Relaxed point defects in SiCd6Te8 (F-43m)

Each is one defect in a periodic cell, named by the atoms that it adds and removes. Nearby atoms may have rearranged, and its site needn't be the most stable one. Unless it was free, the lattice is the bulk crystal's, which may come from another functional.

One Cd vacancy (Cd23Si4Te32), relaxed in r2SCAN+rVV10:
59
Lattice="0 12.6262 0 -12.6262 0 0 0 0 12.6262" pbc="T T T"
Si -6.349 6.259 0.054
Cd -9.452 3.038 0.347
Cd -3.109 9.373 0.363
Te -7.541 1.323 1.323
Te -4.929 11.187 1.326
Te -1.303 7.589 1.405
Te -1.428 1.466 1.466
Te -4.813 4.824 1.489
Te -7.877 7.733 1.509
Te -11.168 11.142 1.456
Te -11.295 4.148 2.165
Cd -9.452 0.347 3.038
Cd -3.119 12.3 3.064
Cd -6.648 3.157 3.157
Cd -3.119 6.64 3.249
Cd -6.021 9.47 3.157
Cd -0.359 9.47 3.157
Cd -9.452 5.966 3.275
Te -11.295 2.165 4.148
Te -4.813 1.489 4.824
Te -1.428 4.847 4.847
Te -7.877 11.206 4.804
Te -11.168 7.797 4.857
Te -1.303 11.35 4.908
Te -7.541 4.99 4.99
Te -4.929 7.753 4.987
Cd -3.109 9.566 5.95
Cd -9.452 3.275 5.966
Si -6.349 0.054 6.259
Si -0.066 6.334 6.334
Cd -3.119 3.249 6.64
Cd -9.481 9.458 6.67
Te -1.303 1.405 7.589
Te -7.877 1.509 7.733
Te -7.663 7.67 7.67
Te -4.89 11.197 7.742
Te -11.265 11.284 7.655
Te -11.168 4.857 7.797
Te -4.929 4.987 7.753
Te -1.501 7.837 7.837
Cd -3.109 0.363 9.373
Cd -6.021 3.157 9.47
Cd -0.359 3.157 9.47
Cd -9.481 6.67 9.458
Cd -12.298 9.47 9.47
Cd -6.66 9.47 9.47
Cd -9.481 12.269 9.481
Cd -3.109 5.95 9.566
Te -11.168 1.456 11.142
Te -1.501 11.102 11.102
Te -4.929 1.326 11.187
Te -7.877 4.804 11.206
Te -4.89 7.742 11.197
Te -11.265 7.655 11.284
Te -7.663 11.27 11.27
Te -1.303 4.908 11.35
Cd -3.119 3.064 12.3
Cd -9.481 9.481 12.269
Si -0.066 12.606 12.606
